Relaxed structures from a DFT study of these cases:
- dicarbonyl(methylcyclopentadienyl)(nitrosyl)molybdenum adsorbed on a full inhibitor layer of acetic acid (bound by AcOH → C2H3O* + O* + ½ H2; 3.9 per nm²) on bare Mo(110)
- the reaction Mo(MeCp)(CO)2(NO) → O* + C8H7MoNO2* (Mo(MeCp)(CO)2(NO) = dicarbonyl(methylcyclopentadienyl)(nitrosyl)molybdenum) at a full inhibitor layer of acetic acid (bound by AcOH → C2H3O* + O* + ½ H2; 3.9 per nm²) on bare Mo(110)
- dicarbonyl(methylcyclopentadienyl)(nitrosyl)molybdenum adsorbed on a full inhibitor layer of acetic acid (bound by AcOH → C2H3O* + O* + ½ H2; 3.9 per nm²), less one molecule per cell, on bare Mo(110)
- the reaction Mo(MeCp)(CO)2(NO) → O* + C8H7MoNO2* (Mo(MeCp)(CO)2(NO) = dicarbonyl(methylcyclopentadienyl)(nitrosyl)molybdenum) at a full inhibitor layer of acetic acid (bound by AcOH → C2H3O* + O* + ½ H2; 3.9 per nm²), less one molecule per cell, on bare Mo(110)

They can include metastable forms and reference structures, such as a clean host or a free molecule. Learned potentials proposed many of the starting structures, and made any amorphous part.

A slab (C18H22Mo89NO13), relaxed in r2SCAN+rVV10 with the first 44 atoms held:
143
Lattice="12.9631 0 0 -6.1003 11.8623 0 0 0 27.5" pbc="T T F"
Mo 6.482 0 6
Mo 9.15 0.539 6
Mo 11.819 1.078 6
Mo 1.525 1.618 6
Mo 4.194 2.157 6
Mo 6.863 2.696 6
Mo 9.532 3.235 6
Mo -0.762 3.774 6
Mo 1.906 4.314 6
Mo 4.575 4.853 6
Mo 7.244 5.392 6
Mo -3.05 5.931 6
Mo -0.381 6.47 6
Mo 2.288 7.01 6
Mo 4.957 7.549 6
Mo 7.625 8.088 6
Mo -2.669 8.627 6
Mo 0 9.166 6
Mo 2.669 9.706 6
Mo 5.338 10.245 6
Mo -4.957 10.784 6
Mo -2.288 11.323 6
Mo 0 0 8.223
Mo 2.669 0.539 8.223
Mo 5.338 1.078 8.223
Mo 8.007 1.618 8.223
Mo 10.676 2.157 8.223
Mo 0.381 2.696 8.223
Mo 3.05 3.235 8.223
Mo 5.719 3.774 8.223
Mo 8.388 4.314 8.223
Mo -1.906 4.853 8.223
Mo 0.763 5.392 8.223
Mo 3.431 5.931 8.223
Mo 6.1 6.47 8.223
Mo 8.769 7.01 8.223
Mo -1.525 7.549 8.223
Mo 1.144 8.088 8.223
Mo 3.813 8.627 8.223
Mo 6.482 9.166 8.223
Mo -3.813 9.706 8.223
Mo -1.144 10.245 8.223
Mo 1.525 10.784 8.223
Mo 4.194 11.323 8.223
Mo 1.895 4.326 10.431
Mo 9.919 5.897 10.401
Mo 7.641 8.066 10.438
Mo 0.038 9.148 10.36
Mo 0.38 11.841 10.402
Mo 9.123 0.579 10.489
Mo 11.801 1.055 10.51
Mo 1.523 1.601 10.452
Mo 4.167 2.168 10.463
Mo 6.833 2.724 10.455
Mo 9.503 3.261 10.488
Mo -0.759 3.727 10.454
Mo 4.598 4.868 10.455
Mo 7.256 5.415 10.453
Mo -0.366 6.463 10.458
Mo 2.334 7.03 10.474
Mo 4.998 7.559 10.511
Mo -2.642 8.618 10.462
Mo 2.685 9.732 10.484
Mo 5.342 10.256 10.499
Mo -4.926 10.763 10.464
Mo -2.282 11.329 10.473
Mo 5.352 1.1 12.636
Mo 0.28 2.73 12.645
Mo 3.061 3.269 12.607
Mo 5.694 3.831 12.602
Mo -1.855 4.901 12.626
Mo 0.77 5.394 12.569
Mo -1.51 7.608 12.574
Mo -3.842 9.74 12.649
Mo -1.128 10.263 12.593
Mo 1.444 10.73 12.583
Mo 7.899 1.588 12.666
Mo 8.356 4.327 12.686
Mo 3.376 5.945 12.676
Mo 8.887 6.983 12.716
Mo 1.101 8.078 12.672
Mo 3.892 8.784 12.69
Mo 6.717 9.122 12.712
Mo -6.091 11.845 12.664
Mo 2.625 0.606 12.754
Mo 10.625 2.252 12.761
Mo 6.044 6.48 12.769
Mo 4.083 11.437 12.806
O 8.515 0.05 13.877
O 8.972 2.815 13.852
O -0.278 4.3 13.858
O 1.806 6.521 13.855
O 4.447 7.149 13.904
C 4.577 2.369 14.143
C 12.257 1.345 14.172
O 9.57 5.427 14.182
C -2.405 6.415 14.161
N 4.868 10.027 14.163
O 6.262 10.419 14.244
O 10.922 0.949 14.313
O 3.21 2.061 14.299
O 6.739 7.757 14.346
C 8.076 8.128 14.283
O -3.452 11.045 14.316
C -2.08 11.022 14.273
O 1.176 9.203 14.678
C 2.376 9.021 14.846
H 5.941 3.762 15.123
H 0.871 2.199 15.389
C 5.168 3.013 15.372
C -0.118 1.747 15.497
C -1.789 6.633 15.511
H -1.153 7.522 15.509
C 8.528 8.605 15.633
Mo 4.072 8.715 15.571
H -3.387 8.892 15.637
C -1.484 11.29 15.628
H -0.399 11.389 15.586
H -1.164 5.765 15.752
H 3.655 5.694 15.934
H 5.676 2.268 15.995
H -0.78 2.448 16.014
H 4.389 3.505 15.961
H 7.922 9.46 15.951
H 4.174 0.331 16.059
H -0.006 0.846 16.114
H 1.148 6.616 16.31
H -2.555 6.739 16.282
H -1.733 10.454 16.293
H 8.38 7.794 16.356
C 3.951 10.534 16.387
H 6.121 6.614 16.496
C 3.888 6.522 16.586
C 5.197 7.017 16.881
O 3.891 11.576 16.856
C 1.458 7.113 17.229
C 2.932 7.328 17.23
H 0.916 8.056 17.314
C 5.058 8.154 17.696
C 3.649 8.365 17.887
H 1.173 6.483 18.076
H 5.852 8.763 18.1
H 3.202 9.138 18.494

A slab (C10H15Mo88O10), relaxed in r2SCAN+rVV10 with the first 44 atoms held:
123
Lattice="12.9631 0 0 -6.1003 11.8623 0 0 0 25" pbc="T T F"
Mo 6.482 0 6
Mo 9.15 0.539 6
Mo 11.819 1.078 6
Mo 1.525 1.618 6
Mo 4.194 2.157 6
Mo 6.863 2.696 6
Mo 9.532 3.235 6
Mo -0.762 3.774 6
Mo 1.906 4.314 6
Mo 4.575 4.853 6
Mo 7.244 5.392 6
Mo -3.05 5.931 6
Mo -0.381 6.47 6
Mo 2.288 7.01 6
Mo 4.957 7.549 6
Mo 7.625 8.088 6
Mo -2.669 8.627 6
Mo 0 9.166 6
Mo 2.669 9.706 6
Mo 5.338 10.245 6
Mo -4.957 10.784 6
Mo -2.288 11.323 6
Mo 0 0 8.223
Mo 2.669 0.539 8.223
Mo 5.338 1.078 8.223
Mo 8.007 1.618 8.223
Mo 10.676 2.157 8.223
Mo 0.381 2.696 8.223
Mo 3.05 3.235 8.223
Mo 5.719 3.774 8.223
Mo 8.388 4.314 8.223
Mo -1.906 4.853 8.223
Mo 0.763 5.392 8.223
Mo 3.431 5.931 8.223
Mo 6.1 6.47 8.223
Mo 8.769 7.01 8.223
Mo -1.525 7.549 8.223
Mo 1.144 8.088 8.223
Mo 3.813 8.627 8.223
Mo 6.482 9.166 8.223
Mo -3.813 9.706 8.223
Mo -1.144 10.245 8.223
Mo 1.525 10.784 8.223
Mo 4.194 11.323 8.223
Mo 1.539 1.627 10.445
Mo 1.888 4.322 10.433
Mo 4.593 4.844 10.443
Mo 0.033 9.147 10.367
Mo 5.353 10.274 10.443
Mo 0.394 11.823 10.419
Mo 9.162 0.568 10.509
Mo 11.832 1.066 10.484
Mo 4.172 2.155 10.466
Mo 6.844 2.703 10.459
Mo 9.478 3.269 10.454
Mo -0.777 3.741 10.458
Mo 7.244 5.425 10.459
Mo 9.886 5.926 10.452
Mo -0.386 6.459 10.472
Mo 2.317 7.014 10.457
Mo 4.97 7.551 10.484
Mo 7.621 8.109 10.475
Mo -2.64 8.63 10.491
Mo 2.691 9.715 10.457
Mo -4.905 10.804 10.47
Mo -2.277 11.333 10.482
Mo -0.012 0.123 12.646
Mo 0.314 2.736 12.649
Mo 3.077 3.264 12.602
Mo 5.735 3.806 12.606
Mo 0.783 5.391 12.579
Mo -1.483 7.593 12.597
Mo 1.153 8.079 12.625
Mo 3.962 8.708 12.629
Mo 6.593 9.223 12.586
Mo -1.072 10.242 12.644
Mo 1.495 10.704 12.576
Mo 5.375 1.062 12.652
Mo 7.942 1.553 12.691
Mo 10.64 2.225 12.719
Mo 8.399 4.252 12.688
Mo -1.841 4.887 12.666
Mo 3.398 5.904 12.673
Mo 6.067 6.437 12.673
Mo 8.871 7.013 12.728
Mo -3.841 9.761 12.712
Mo 2.609 0.626 12.785
Mo 4.207 11.226 12.753
O 1.845 6.605 13.814
O 4.51 7.148 13.803
O 2.584 11.851 13.828
O 9.046 2.751 13.893
O -0.254 4.28 13.878
C 4.595 2.378 14.122
O 7.109 7.694 14.066
O 9.437 5.496 14.22
C -2.446 6.383 14.17
C 11.806 1.356 14.265
O 3.237 2.099 14.32
C 8.151 8.611 14.25
O -3.306 11.094 14.336
C -1.924 11.139 14.309
O 5.541 11.834 14.29
H 5.991 3.869 14.932
C 5.214 3.143 15.265
C -1.867 6.682 15.52
H -1.134 7.492 15.457
C -0.758 1.855 15.627
H -0.522 2.915 15.625
H -0.3 11.623 15.646
C 8.345 8.848 15.718
C -1.377 11.457 15.671
H 4.454 3.707 15.812
H 5.747 2.47 15.945
H -1.351 5.792 15.895
H -3.662 9.321 15.925
H 0.1 1.291 16.007
H 4.216 0.464 16.099
H 7.553 9.508 16.088
H -2.647 6.965 16.23
H 11.36 1.681 16.303
H 8.267 7.9 16.257
H -1.577 10.605 16.332

A slab (C18H22Mo89NO13), relaxed in r2SCAN+rVV10 with the first 44 atoms held:
143
Lattice="12.9631 0 0 -6.1003 11.8623 0 0 0 27.5" pbc="T T F"
Mo 6.482 0 6
Mo 9.15 0.539 6
Mo 11.819 1.078 6
Mo 1.525 1.618 6
Mo 4.194 2.157 6
Mo 6.863 2.696 6
Mo 9.532 3.235 6
Mo -0.762 3.774 6
Mo 1.906 4.314 6
Mo 4.575 4.853 6
Mo 7.244 5.392 6
Mo -3.05 5.931 6
Mo -0.381 6.47 6
Mo 2.288 7.01 6
Mo 4.957 7.549 6
Mo 7.625 8.088 6
Mo -2.669 8.627 6
Mo 0 9.166 6
Mo 2.669 9.706 6
Mo 5.338 10.245 6
Mo -4.957 10.784 6
Mo -2.288 11.323 6
Mo 0 0 8.223
Mo 2.669 0.539 8.223
Mo 5.338 1.078 8.223
Mo 8.007 1.618 8.223
Mo 10.676 2.157 8.223
Mo 0.381 2.696 8.223
Mo 3.05 3.235 8.223
Mo 5.719 3.774 8.223
Mo 8.388 4.314 8.223
Mo -1.906 4.853 8.223
Mo 0.763 5.392 8.223
Mo 3.431 5.931 8.223
Mo 6.1 6.47 8.223
Mo 8.769 7.01 8.223
Mo -1.525 7.549 8.223
Mo 1.144 8.088 8.223
Mo 3.813 8.627 8.223
Mo 6.482 9.166 8.223
Mo -3.813 9.706 8.223
Mo -1.144 10.245 8.223
Mo 1.525 10.784 8.223
Mo 4.194 11.323 8.223
Mo 11.845 1.076 10.445
Mo 1.546 1.632 10.431
Mo -0.746 3.757 10.406
Mo 1.881 4.336 10.409
Mo 4.592 4.845 10.414
Mo 7.267 5.391 10.45
Mo 9.886 5.93 10.433
Mo 2.321 7.013 10.444
Mo 7.623 8.091 10.439
Mo 9.142 0.545 10.485
Mo 4.183 2.162 10.462
Mo 6.852 2.695 10.461
Mo 9.53 3.237 10.496
Mo -0.388 6.481 10.456
Mo 4.997 7.537 10.468
Mo -2.637 8.642 10.529
Mo 0.012 9.151 10.461
Mo 2.684 9.708 10.48
Mo 5.34 10.256 10.46
Mo -4.901 10.792 10.453
Mo -2.272 11.343 10.517
Mo 0.378 11.821 10.455
Mo 0.076 0.138 12.532
Mo 10.625 2.225 12.618
Mo 3.053 3.295 12.555
Mo 5.713 3.815 12.605
Mo 0.731 5.418 12.551
Mo 3.347 5.932 12.628
Mo 5.988 6.471 12.634
Mo 6.562 9.285 12.647
Mo 5.385 1.064 12.693
Mo 7.961 1.588 12.701
Mo 0.236 2.786 12.706
Mo 8.34 4.294 12.721
Mo -1.879 4.944 12.661
Mo -1.67 7.494 12.674
Mo 3.859 8.687 12.682
Mo -3.901 9.784 12.699
Mo 1.58 10.76 12.707
Mo 2.673 0.658 12.755
Mo 8.724 7.002 12.756
Mo 1.064 8.071 12.759
Mo 4.376 11.377 12.772
Mo -1.022 10.258 12.91
O 8.868 0.129 13.799
O 4.484 7.055 13.833
O 9.146 2.785 13.871
O -0.289 4.338 13.894
O 1.825 6.441 13.865
N 2.393 9.199 13.854
O 5.043 9.819 13.876
O 7.086 7.72 14.022
C 4.568 2.484 14.091
O 11.764 0.403 14.29
C -0.443 1.521 14.27
O 3.202 2.214 14.301
C -2.808 5.714 14.345
C 8.169 8.601 14.26
O -3.386 11.071 14.278
O 8.789 5.588 14.352
C -2.039 11.421 14.363
O -1.677 8.529 14.526
C -0.434 8.79 14.522
H 5.898 4.109 14.788
C 5.201 3.316 15.179
Mo 1.219 9.336 15.392
C 0.106 1.852 15.628
H 0.865 2.632 15.584
C 1.084 11.286 15.64
C -2.247 5.972 15.708
H -1.165 6.085 15.667
C 8.333 8.802 15.734
C 4.263 0.001 15.787
H 5.839 2.717 15.835
H 4.436 3.845 15.754
H 5.103 0.659 15.944
O 7.253 0.518 16.019
H 3.539 7.603 16.042
H -3.679 9.278 15.961
H 3.352 0.496 16.13
H 0.536 0.951 16.077
H 7.525 9.442 16.105
H 1.146 6.43 16.212
H -2.691 6.851 16.181
H 8.262 7.84 16.249
H -0.718 2.199 16.262
H -2.482 5.096 16.324
H -1.685 10.962 16.395
C 2.688 7.984 16.588
C 1.415 7.367 16.674
C 2.608 9.236 17.26
C 0.549 8.237 17.399
H 3.409 9.953 17.369
H -0.493 8.053 17.618
C 1.279 9.388 17.781
H -0.275 10.651 18.55
H 1.309 11.427 18.451
C 0.798 10.49 18.663
H 0.989 10.232 19.709
